Relaxed structures from a DFT study of an O vacancy near the interface of amorphous Al2O3 on amorphous InGa3Zn2O8

They can include metastable forms and reference structures, such as a clean host or a free molecule. Learned potentials proposed many of the starting structures, and made any amorphous part.

A periodic cell (Al52Ga30In10O157Zn20, charge +2), relaxed in r2SCAN:
269
Lattice="11 0 0 0 11 0 0 0 25.3497" pbc="T T T"
Ga 8.331 3.862 0.158
O 7.946 9.181 0.253
O 0.307 9.814 0.314
In 2.48 3.875 0.452
Zn 3.454 0.648 0.612
O 5.581 7.054 0.698
Ga 9.611 9.036 0.927
Zn 8.105 0.883 1.039
Ga 5.512 5.154 1.036
Ga 3.444 7.268 1.013
O 5.731 3.193 1.247
O 8.937 5.332 1.188
O 3.65 5.402 1.232
O 1.536 7.651 1.222
In 10.981 6.125 1.27
O 8.976 2.697 1.532
O 2.958 2.234 1.658
Zn 10.957 2.79 1.708
O 3.286 10.058 1.663
O 0.402 0.924 1.78
Zn 1.447 9.64 1.932
O 6.47 0.415 2.093
O 9.079 10.529 2.141
O 0.759 4.407 2.331
O 9.881 7.728 2.336
Ga 5.99 2.063 2.64
O 6.011 5.477 2.849
Zn 8.303 6.374 2.766
O 3.95 7.796 2.772
O 7.256 7.966 3.046
Ga 10.362 0.312 3.23
Zn 8.701 3.644 3.21
Ga 2.803 1.965 3.446
Ga 5.633 7.259 3.356
Ga 3.857 9.81 3.393
In 7.309 9.986 3.37
O 0.413 9.76 3.633
O 4.625 2.494 3.881
O 7.292 2.461 3.903
Zn 4.768 4.537 3.931
O 0.97 6.67 3.867
Ga 10.719 8.006 3.97
O 2.857 0.284 4.075
Ga 1.271 4.775 4.08
O 10.026 1.847 4.254
O 8.759 5.197 4.268
Zn 2.806 7.104 4.325
O 5.44 9.762 4.322
O 1.758 2.918 4.573
O 3.113 5.187 4.694
O 8.676 10.665 4.877
O 2.994 8.876 5.025
Zn 1.656 10.293 5.148
Ga 8.305 1.511 5.167
O 5.211 7.215 5.176
Ga 5.463 2.416 5.585
O 5.903 4.219 5.633
O 10.053 7.973 5.647
Zn 10.705 2.893 5.85
O 0.532 4.681 5.829
Ga 4.668 8.858 5.944
O 6.66 1.127 6.089
In 7.828 4.965 6.163
Zn 4.826 5.841 6.403
O 8.756 2.852 6.464
In 2.442 3.859 6.539
Zn 10.769 6.306 6.615
O 4.019 2.402 6.742
In 9.117 9.557 6.651
O 0.604 10.291 6.701
O 4.553 10.445 6.971
O 7.088 9.145 7.18
O 0.954 2.454 7.432
Ga 6.335 10.805 7.384
O 9.189 5.72 7.461
O 1.346 7.042 7.503
O 6.344 5.977 7.635
Zn 1.542 0.61 7.724
O 3.666 5.074 7.74
O 4.244 8.043 7.76
Ga 0.874 8.744 7.781
O 8.821 0.249 8.04
In 8.033 2.229 8.434
O 10.116 8.87 8.441
Ga 4.438 1.906 8.454
Ga 3.876 9.77 8.649
O 6.128 1.169 8.684
Zn 2.942 6.715 8.657
In 6.199 7.802 8.745
O 3.144 0.716 8.893
Ga 5.472 4.813 8.933
O 2.057 9.472 8.947
O 7.14 3.982 9.139
Ga 0.371 2.736 9.201
Zn 8.779 5.142 9.232
O 9.647 3.219 9.493
O 5.504 9.695 9.612
O 0.244 0.873 9.705
O 4.519 3.28 9.665
Ga 9.581 10.934 9.731
O 1.645 3.952 9.774
O 4.893 6.294 9.93
Ga 9.516 7.886 9.862
O 7.805 7.259 9.952
Zn 1.892 0.032 10.344
O 10.16 6.242 10.286
Zn 6.295 0.244 10.546
O 8.209 0.995 10.549
O 2.293 6.931 10.677
Ga 3.095 3.347 10.804
O 9.777 9.468 10.927
In 0.833 5.433 11.105
O 2.999 9.862 11.357
O 2.446 1.781 11.538
In 9.107 2.626 11.594
Zn 7.733 6.315 11.713
Ga 4.309 6.425 11.685
O 10.989 3.552 11.918
Ga 2.201 8.356 11.911
O 5.316 1.068 12.031
O 3.485 4.695 12.025
O 8.211 4.497 12.16
O 5.98 6.927 12.394
Zn 3.654 0.248 12.52
Ga 9.797 9.091 12.743
O 10.275 1.194 12.838
Ga 1.065 1.62 12.8
O 8.435 7.848 12.939
O 3.446 7.5 13.023
O 0.606 8.357 12.957
O 0.652 5.655 13.233
Ga 6.165 1.913 13.376
O 1.932 0.124 13.519
Ga 6.668 8.266 13.494
O 8.007 2.174 13.626
Al 0.027 4.082 13.612
O 5.957 3.72 13.715
Al 7.82 4.115 13.84
Zn 4.085 4.233 13.752
O 6.528 10.054 13.783
O 1.249 2.909 14.093
Al 0.718 7.067 14.21
O 9.655 10.086 14.286
Ga 9.425 1.026 14.55
O 9.567 4.081 14.602
O 7.511 5.619 14.828
Al 3.712 7.521 14.829
O 5.523 1.398 15.089
O 4.193 5.742 15.072
O 5.778 7.645 15.11
O 3.312 9.316 15.122
Al 1.966 10.507 15.138
O 10.314 7.324 15.213
O 2.055 6.807 15.29
Al 6.472 10.88 15.306
O 3.277 3.475 15.519
Al 5.884 5.831 15.633
Al 8.791 6.534 15.724
Al 9.906 9.04 15.694
O 8.09 0.411 15.897
Al 1.463 2.541 15.85
Al 2.534 5.157 15.918
O 10.559 1.946 15.955
O 0.571 9.725 16.041
O 2.304 0.974 16.052
Al 4.839 2.769 16.096
O 8.308 8.275 16.112
O 0.847 4.315 16.219
Al 9.939 3.672 16.394
O 5.871 4.177 16.501
O 5.738 9.852 16.531
Al 6.613 8.261 16.738
Al 4.063 9.399 16.738
O 8.215 2.953 16.972
O 9.127 5.284 16.973
O 4.1 7.689 17.044
O 6.78 6.42 17.186
Al 7.417 4.5 17.344
Al 8.084 1.274 17.449
O 4.435 1.976 17.576
O 2.628 5.361 17.681
O 2.871 10.185 17.673
O 1.623 2.517 17.841
Al 1.081 9.615 17.758
Al 2.824 1.05 17.88
Al 2.929 7.031 18.161
O 1.405 7.917 18.177
O 6.676 0.633 18.327
O 10.447 3.577 18.291
Al 1.256 4.34 18.334
O 10.294 9.174 18.377
O 9.444 0.906 18.542
Al 0.011 1.864 18.545
O 6.906 8.565 18.486
O 0.954 0.193 18.652
Al 7.34 6.866 18.96
Al 5.293 1.617 19.107
O 7.607 4.835 19.086
Al 9.511 5.042 19.131
Al 10.843 7.529 19.107
O 9.11 6.878 19.242
O 0.278 5.735 19.298
Al 6.46 10.08 19.387
Al 9.503 10.365 19.434
O 3.61 0.994 19.584
O 4.755 9.425 19.739
O 3.526 6.84 19.798
O 2.095 4.08 20.005
O 6.099 2.929 20.088
O 6.016 6.452 20.087
O 0.515 1.913 20.349
O 8.027 10.06 20.305
Al 0.998 0.248 20.41
Al 6.209 4.711 20.511
O 5.835 0.498 20.613
Al 3.076 5.395 20.683
Al 4.947 7.851 20.661
O 0.498 8.115 20.7
O 9.711 4.409 20.797
Al 4.098 10.734 20.792
O 10.503 10.509 20.927
Al 1.546 2.961 21.236
O 4.439 4.516 21.355
Al 0.131 5.405 21.437
O 2.247 10.685 21.423
Al 6.593 1.854 21.484
O 1.827 6.067 21.739
O 6.254 8.544 21.669
Al 1.91 7.812 21.806
O 3.611 8.222 21.928
Al 10.673 9.085 21.944
O 8.275 2.168 22.039
O 7.207 4.79 22.036
Al 7.619 9.495 21.96
O 2.815 2.244 22.234
Al 8.755 3.91 22.165
O 0.636 3.879 22.394
O 10.139 6.264 22.552
O 9.105 8.782 22.62
O 4.33 10.883 22.608
Al 4.179 3.338 22.679
O 5.682 2.456 22.849
Al 2.748 0.562 22.93
O 7.228 10.936 23.015
O 0.969 8.683 23.079
O 5.025 6.358 23.293
Al 6.566 5.684 23.45
Al 4.346 7.914 23.524
Al 8.444 1.192 23.564
Al 9.307 7.279 23.628
Al 5.601 10.734 23.813
O 9.351 3.922 23.88
Al 0.13 3.932 24.071
O 7.645 6.937 24.07
O 9.894 0.666 24.29
O 5.514 9.047 24.286
O 4.046 3.497 24.414
O 2.026 0.417 24.472
O 2.969 7.949 24.635
O 7.516 2.033 24.837
Al 5.703 2.62 24.809
O 6.619 4.519 24.82
Al 1.129 8.325 24.859
O 5.094 0.915 24.983
O 0.969 5.171 24.976
O 10.366 7.599 25.005
O 0.639 2.595 25.111
Al 0.395 0.695 25.241
Al 6.72 8.067 25.17

A periodic cell (Al52Ga30In10O157Zn20, charge +2), relaxed in r2SCAN:
269
Lattice="11 0 0 0 11 0 0 0 25.3497" pbc="T T T"
Ga 8.336 3.845 0.189
O 7.926 9.226 0.245
O 0.255 9.836 0.279
In 2.508 3.873 0.456
Zn 3.534 0.636 0.61
O 5.558 7.087 0.719
Ga 5.52 5.17 1.025
Ga 3.448 7.289 0.996
Ga 9.568 9.015 0.966
Zn 7.971 0.832 1.061
O 5.786 3.195 1.233
O 8.939 5.323 1.204
O 3.656 5.414 1.218
O 1.521 7.674 1.224
In 10.988 6.116 1.311
O 2.946 2.218 1.643
O 8.948 2.666 1.561
O 3.267 10.055 1.649
Zn 10.937 2.755 1.708
O 0.382 0.88 1.762
Zn 1.421 9.685 1.932
O 9.033 10.535 2.142
O 6.393 0.398 2.156
O 0.743 4.364 2.342
O 9.857 7.723 2.342
Ga 5.978 2.084 2.653
O 6.002 5.487 2.844
Zn 8.271 6.353 2.782
O 3.923 7.797 2.771
O 7.242 7.968 3.048
Ga 10.321 0.308 3.237
Zn 8.714 3.628 3.235
Ga 2.795 1.964 3.443
Ga 5.61 7.27 3.356
Ga 3.831 9.793 3.387
In 7.279 9.982 3.427
O 0.383 9.757 3.625
O 0.936 6.644 3.822
O 4.606 2.512 3.878
O 7.277 2.467 3.916
Zn 4.76 4.558 3.945
Ga 10.705 7.999 3.977
O 2.837 0.274 4.054
Ga 1.253 4.747 4.087
O 10.012 1.858 4.247
O 8.744 5.189 4.283
Zn 2.771 7.091 4.316
O 5.403 9.727 4.332
O 1.748 2.897 4.582
O 3.087 5.18 4.685
O 8.688 10.67 4.875
O 2.949 8.865 5.017
Zn 1.633 10.307 5.145
Ga 8.29 1.511 5.176
O 5.168 7.2 5.171
Ga 5.455 2.418 5.585
O 5.892 4.221 5.635
O 10.033 7.962 5.645
O 0.518 4.668 5.833
Zn 10.692 2.88 5.874
Ga 4.614 8.838 5.952
O 6.634 1.099 6.058
In 7.815 4.959 6.184
Zn 4.809 5.839 6.419
O 8.741 2.838 6.474
In 2.43 3.848 6.55
Zn 10.757 6.298 6.624
O 4.016 2.402 6.744
In 9.123 9.563 6.664
O 0.573 10.286 6.688
O 4.524 10.434 6.963
O 7.089 9.152 7.173
O 0.948 2.442 7.439
Ga 6.303 10.794 7.371
O 9.188 5.699 7.473
O 1.355 7.037 7.462
O 6.334 5.982 7.636
O 3.651 5.069 7.747
Zn 1.512 0.583 7.759
O 4.226 8.037 7.766
Ga 0.869 8.731 7.763
O 8.852 0.248 8.047
O 10.118 8.833 8.427
Ga 4.436 1.911 8.46
In 8.036 2.215 8.455
O 6.127 1.165 8.666
Zn 2.919 6.704 8.673
In 6.195 7.808 8.745
Ga 3.86 9.774 8.655
O 3.147 0.721 8.9
Ga 5.47 4.815 8.942
O 2.033 9.505 8.915
O 7.138 3.981 9.12
Ga 0.376 2.739 9.212
Zn 8.778 5.129 9.249
O 9.65 3.214 9.499
O 5.501 9.701 9.594
O 0.255 0.874 9.705
O 4.521 3.282 9.67
Ga 9.592 10.939 9.745
O 1.649 3.952 9.78
O 4.888 6.3 9.933
Ga 9.515 7.887 9.867
O 7.799 7.28 9.952
O 10.13 6.235 10.308
Zn 1.905 0.051 10.364
Zn 6.296 0.238 10.541
O 8.21 0.996 10.544
O 2.224 6.938 10.631
Ga 3.098 3.35 10.816
O 9.809 9.469 10.922
In 0.815 5.429 11.118
O 3.005 9.848 11.336
O 2.458 1.775 11.545
In 9.126 2.614 11.611
Zn 7.792 6.321 11.72
Ga 4.383 6.41 11.708
O 10.994 3.556 11.923
Ga 2.205 8.335 11.884
O 5.322 1.052 12.024
O 3.514 4.703 12.021
O 8.229 4.49 12.147
O 6.035 6.929 12.396
Zn 3.674 0.213 12.53
Ga 9.842 9.094 12.744
O 10.302 1.166 12.817
Ga 1.09 1.588 12.819
O 8.476 7.86 12.925
O 3.48 7.503 12.981
O 0.631 8.339 12.959
O 0.668 5.645 13.248
Ga 6.191 1.899 13.361
O 1.96 0.094 13.533
Ga 6.716 8.275 13.499
O 8.033 2.155 13.607
Al 0.046 4.071 13.626
O 5.988 3.709 13.686
Zn 4.115 4.216 13.745
Al 7.836 4.122 13.83
O 6.574 10.067 13.768
O 1.273 2.895 14.083
Al 0.733 7.056 14.228
O 9.716 10.077 14.292
Ga 9.451 1.008 14.544
O 9.575 4.052 14.599
O 7.53 5.648 14.786
Al 3.746 7.532 14.789
O 4.232 5.758 15.037
O 5.557 1.397 15.075
O 5.79 7.668 15.094
O 3.341 9.307 15.128
O 10.33 7.308 15.235
Al 1.995 10.502 15.17
O 2.097 6.819 15.277
Al 6.508 10.884 15.3
O 3.324 3.477 15.487
Al 5.917 5.851 15.622
Al 8.788 6.534 15.747
Al 9.941 9.031 15.707
Al 1.484 2.547 15.844
O 8.131 0.384 15.898
O 10.572 1.924 15.924
Al 2.6 5.17 15.906
O 2.324 0.993 16.047
Al 4.875 2.77 16.079
O 8.327 8.289 16.107
O 0.608 9.707 16.084
O 0.907 4.303 16.2
Al 9.909 3.614 16.397
O 5.896 4.189 16.468
O 5.761 9.867 16.516
Al 6.624 8.278 16.738
Al 4.094 9.398 16.748
O 9.08 5.225 16.942
O 8.194 2.897 16.975
O 4.166 7.705 17.107
O 6.8 6.445 17.162
Al 7.412 4.453 17.36
Al 8.136 1.222 17.47
O 4.475 1.996 17.566
O 2.735 5.36 17.656
O 2.921 10.238 17.654
Al 1.141 9.634 17.807
Al 2.865 1.084 17.881
O 1.652 2.532 17.863
O 10.412 3.502 18.245
Al 1.256 4.393 18.214
Al 2.991 7.02 18.213
O 6.702 0.634 18.327
O 1.548 8.02 18.363
O 10.377 9.152 18.439
O 6.93 8.599 18.476
O 9.482 0.83 18.583
Al 0.03 1.857 18.577
O 0.22 5.79 18.633
O 1.002 0.21 18.69
Al 7.352 6.889 18.942
Al 9.566 5.102 18.987
Al 5.331 1.646 19.102
O 7.605 4.852 19.079
Al 10.871 7.477 19.082
O 9.097 6.905 19.187
Al 6.502 10.108 19.381
Al 9.563 10.287 19.517
O 3.657 1.028 19.587
O 4.805 9.46 19.771
O 3.535 6.833 19.874
O 6.097 2.987 20.067
O 1.94 4.282 20.054
O 6.035 6.514 20.091
O 8.051 10.022 20.344
Al 1.038 0.275 20.439
O 0.507 1.927 20.382
Al 6.238 4.768 20.494
O 5.899 0.557 20.618
O 9.875 4.657 20.699
Al 4.922 7.88 20.685
Al 3.041 5.458 20.823
O 0.351 7.453 20.821
Al 4.153 10.786 20.8
O 10.614 10.412 20.995
Al 1.443 3.084 21.243
O 4.445 4.546 21.367
O 2.297 10.742 21.444
Al 6.658 1.957 21.452
Al 0.136 5.692 21.591
O 6.195 8.559 21.776
Al 1.782 7.865 21.859
O 3.522 8.307 21.926
O 8.343 2.32 21.964
O 7.247 4.874 22.021
Al 7.603 9.48 21.982
O 1.919 6.085 22.062
O 2.764 2.342 22.224
Al 8.928 4.206 22.166
O 0.532 3.938 22.435
O 4.38 10.991 22.607
Al 4.188 3.363 22.666
O 9.091 8.839 22.735
Al 10.499 9.9 22.701
O 5.722 2.506 22.845
O 9.85 5.94 22.798
Al 2.792 0.654 22.911
O 7.298 10.989 22.986
O 0.881 8.834 23.114
O 5.008 6.411 23.314
Al 8.55 1.3 23.43
Al 6.551 5.72 23.437
Al 4.321 7.98 23.487
O 10.133 0.399 23.723
Al 9.259 7.301 23.664
Al 5.663 10.79 23.787
O 9.328 3.712 23.934
Al 0.085 3.89 24.105
O 7.595 6.979 24.113
O 5.474 9.116 24.311
O 4.058 3.482 24.415
O 2.09 0.42 24.462
O 2.943 7.972 24.625
O 7.617 1.934 24.822
Al 5.746 2.644 24.778
O 6.63 4.513 24.799
Al 1.127 8.335 24.874
O 5.164 0.942 24.995
O 0.945 5.089 25.041
O 10.37 7.596 25.01
O 0.526 2.489 25.085
Al 0.473 0.665 25.209
Al 6.673 8.117 25.175

A periodic cell (Al52Ga30In10O157Zn20, charge +1, net moment 1 μB), relaxed in r2SCAN:
269
Lattice="11 0 0 0 11 0 0 0 25.3497" pbc="T T T"
Ga 8.383 3.924 0.216
O 7.897 9.316 0.208
O 0.309 9.892 0.258
In 2.406 3.834 0.524
O 5.576 7.073 0.73
Zn 7.705 0.341 0.779
Zn 3.529 0.573 0.779
Ga 9.6 9.045 0.945
Ga 5.504 5.142 1.012
Ga 3.408 7.269 1.025
O 3.648 5.381 1.116
O 8.958 5.461 1.116
O 5.693 3.102 1.177
O 1.499 7.703 1.216
In 0.008 6.147 1.32
O 8.9 2.774 1.561
O 2.964 2.195 1.69
Zn 10.841 2.782 1.73
O 3.292 9.939 1.665
O 0.351 0.921 1.759
Zn 1.412 9.679 1.938
O 6.241 0.284 2.082
O 8.995 10.524 2.116
O 0.807 4.351 2.299
O 9.854 7.76 2.33
Ga 5.983 2.012 2.605
O 5.987 5.418 2.819
Zn 8.299 6.367 2.766
O 3.915 7.715 2.794
O 7.214 7.961 2.983
Ga 10.279 0.32 3.209
Zn 8.659 3.588 3.287
Ga 5.617 7.206 3.35
Ga 3.835 9.733 3.42
Ga 2.802 1.942 3.489
In 7.263 9.97 3.451
O 0.368 9.774 3.615
O 0.926 6.633 3.775
O 7.256 2.354 3.888
O 4.624 2.457 3.871
O 2.83 0.229 4.03
Zn 4.764 4.497 3.956
Ga 10.707 8.007 3.971
Ga 1.256 4.727 4.072
O 9.981 1.875 4.229
O 8.704 5.189 4.264
Zn 2.755 7.06 4.354
O 5.408 9.706 4.359
O 1.732 2.876 4.595
O 3.084 5.152 4.666
O 8.707 10.646 4.859
O 2.963 8.835 5.033
Zn 1.628 10.281 5.145
Ga 8.289 1.477 5.198
O 5.204 7.166 5.172
Ga 5.46 2.368 5.586
O 5.904 4.176 5.623
O 10.036 7.943 5.636
O 0.507 4.674 5.806
Zn 10.677 2.885 5.872
Ga 4.65 8.807 5.974
O 6.643 1.057 6.08
In 7.817 4.962 6.193
Zn 4.828 5.799 6.415
O 8.726 2.833 6.469
In 2.42 3.844 6.559
Zn 10.766 6.296 6.633
O 4.002 2.377 6.729
In 9.12 9.536 6.671
O 0.597 10.27 6.707
O 4.537 10.415 6.976
O 7.081 9.112 7.165
O 0.93 2.455 7.439
Ga 6.319 10.766 7.423
O 9.203 5.682 7.481
O 1.375 7.027 7.461
O 6.347 5.948 7.636
Zn 1.508 0.606 7.738
O 3.657 5.055 7.742
O 4.247 8.015 7.768
Ga 0.886 8.72 7.787
O 8.812 0.225 8.057
Ga 4.42 1.894 8.449
O 10.127 8.81 8.424
In 8.025 2.221 8.463
O 6.115 1.167 8.683
Zn 2.941 6.692 8.669
Ga 3.865 9.757 8.659
In 6.208 7.781 8.756
O 3.129 0.698 8.888
Ga 5.486 4.793 8.961
O 2.054 9.438 8.971
Ga 0.375 2.74 9.222
O 7.151 3.979 9.183
Zn 8.792 5.137 9.267
O 9.649 3.213 9.509
O 5.522 9.701 9.583
O 0.247 0.867 9.703
O 4.516 3.265 9.664
O 1.655 3.955 9.779
Ga 9.573 10.947 9.757
O 4.904 6.283 9.933
O 7.822 7.236 9.948
Ga 9.53 7.878 9.875
O 10.186 6.239 10.297
Zn 1.892 0.026 10.356
Zn 6.281 0.253 10.561
O 8.195 1.005 10.558
O 2.321 6.932 10.687
Ga 3.102 3.347 10.815
O 9.792 9.468 10.923
In 0.855 5.434 11.127
O 3.02 9.867 11.361
O 2.445 1.78 11.536
In 9.108 2.635 11.609
Zn 7.734 6.325 11.73
Ga 4.311 6.438 11.691
O 10.998 3.556 11.932
Ga 2.215 8.366 11.921
O 5.308 1.075 12.048
O 3.498 4.699 12.03
O 8.23 4.512 12.167
O 5.985 6.978 12.368
Zn 3.644 0.259 12.541
Ga 9.815 9.099 12.742
O 10.272 1.189 12.821
Ga 1.056 1.632 12.794
O 8.444 7.868 12.931
O 3.455 7.513 13.034
O 0.618 8.357 12.961
O 0.668 5.658 13.249
Ga 6.172 1.921 13.387
O 1.914 0.13 13.519
Ga 6.681 8.302 13.488
O 8.016 2.174 13.642
Al 0.036 4.089 13.631
O 5.982 3.732 13.688
Al 7.829 4.129 13.844
Zn 4.112 4.226 13.754
O 6.568 10.095 13.786
O 1.266 2.915 14.087
Al 0.733 7.071 14.224
O 9.68 10.093 14.283
Ga 9.436 1.027 14.551
O 9.569 4.088 14.607
O 7.511 5.645 14.806
Al 3.73 7.549 14.846
O 4.218 5.761 15.05
O 5.546 1.425 15.115
O 5.792 7.678 15.091
O 3.316 9.354 15.105
Al 1.957 10.527 15.144
O 10.322 7.322 15.218
O 2.075 6.824 15.295
Al 6.508 10.914 15.315
O 3.308 3.478 15.507
Al 5.898 5.857 15.634
Al 8.791 6.536 15.727
Al 9.922 9.045 15.689
Al 1.455 2.556 15.849
O 8.127 0.396 15.931
O 10.556 1.948 15.911
Al 2.578 5.169 15.899
O 2.291 0.999 16.053
Al 4.839 2.769 16.139
O 8.324 8.287 16.097
O 0.58 9.729 16.059
O 0.879 4.318 16.203
Al 9.909 3.633 16.406
O 5.871 4.191 16.502
O 5.748 9.887 16.513
Al 6.624 8.302 16.716
Al 4.074 9.446 16.717
O 9.074 5.246 16.948
O 8.194 2.921 16.971
O 4.11 7.73 16.995
O 6.769 6.464 17.172
Al 7.406 4.468 17.364
Al 8.123 1.257 17.496
O 4.409 1.979 17.623
O 2.726 5.375 17.642
O 2.906 10.237 17.665
Al 1.112 9.657 17.784
Al 2.784 1.078 17.893
O 1.633 2.566 17.86
Al 2.95 7.06 18.13
Al 1.255 4.416 18.228
O 6.67 0.683 18.341
O 10.404 3.523 18.277
O 1.486 8.014 18.251
O 6.948 8.644 18.448
O 10.36 9.211 18.444
O 0.968 0.258 18.618
O 9.465 0.905 18.628
Al 0.04 1.89 18.643
O 0.22 5.812 18.656
Al 7.356 6.939 18.91
Al 9.567 5.126 18.993
O 7.609 4.851 19.084
Al 10.848 7.519 19.053
Al 5.243 1.639 19.168
O 9.088 6.927 19.152
Al 6.508 10.153 19.372
Al 9.593 10.361 19.541
O 3.507 1.002 19.65
O 4.859 9.462 19.75
O 3.536 6.939 19.773
O 1.966 4.31 20.031
O 6.032 3.023 20.072
O 6.06 6.553 20.061
O 8.062 10.074 20.326
Al 1.171 0.18 20.383
O 0.664 1.875 20.421
Al 6.246 4.811 20.459
O 5.835 0.586 20.63
O 9.884 4.716 20.713
Al 3.005 5.583 20.735
Al 4.969 7.898 20.66
O 0.291 7.578 20.783
Al 3.967 10.65 20.758
O 2.254 9.93 20.861
O 10.63 10.524 21.013
Al 1.521 3.116 21.256
O 4.459 4.726 21.278
Al 6.608 1.991 21.439
Al 0.153 5.828 21.575
Al 1.852 8.192 21.631
O 6.266 8.544 21.768
O 1.908 6.264 21.941
Al 7.652 9.489 21.942
O 8.297 2.327 21.962
O 7.259 4.905 22.011
O 3.683 8.172 21.959
O 2.905 2.486 22.189
Al 8.94 4.224 22.15
O 0.582 3.994 22.424
O 4.143 0.012 22.519
Al 4.229 3.652 22.642
O 9.125 8.886 22.729
Al 10.536 9.967 22.7
O 5.691 2.633 22.832
O 9.872 5.967 22.823
O 7.229 10.967 22.944
O 0.93 8.925 23.094
Al 8.512 1.292 23.418
Al 3.395 1.322 23.53
Al 6.613 5.693 23.472
O 4.977 6.166 23.468
Al 4.29 7.767 23.536
Al 5.535 10.622 23.548
Al 9.271 7.347 23.648
O 10.104 0.435 23.742
O 9.306 3.707 23.92
Al 0.076 3.961 24.077
O 7.6 7.013 24.114
O 5.427 9.022 24.261
O 3.9 3.22 24.369
O 2.169 0.625 24.558
O 2.931 7.902 24.642
O 4.933 0.896 24.705
O 7.528 1.797 24.82
Al 5.784 2.579 24.753
O 6.657 4.468 24.823
Al 1.143 8.366 24.826
O 0.934 5.153 25.026
O 10.355 7.687 24.996
O 0.505 2.575 25.102
Al 0.508 0.738 25.218
Al 6.66 8.127 25.187
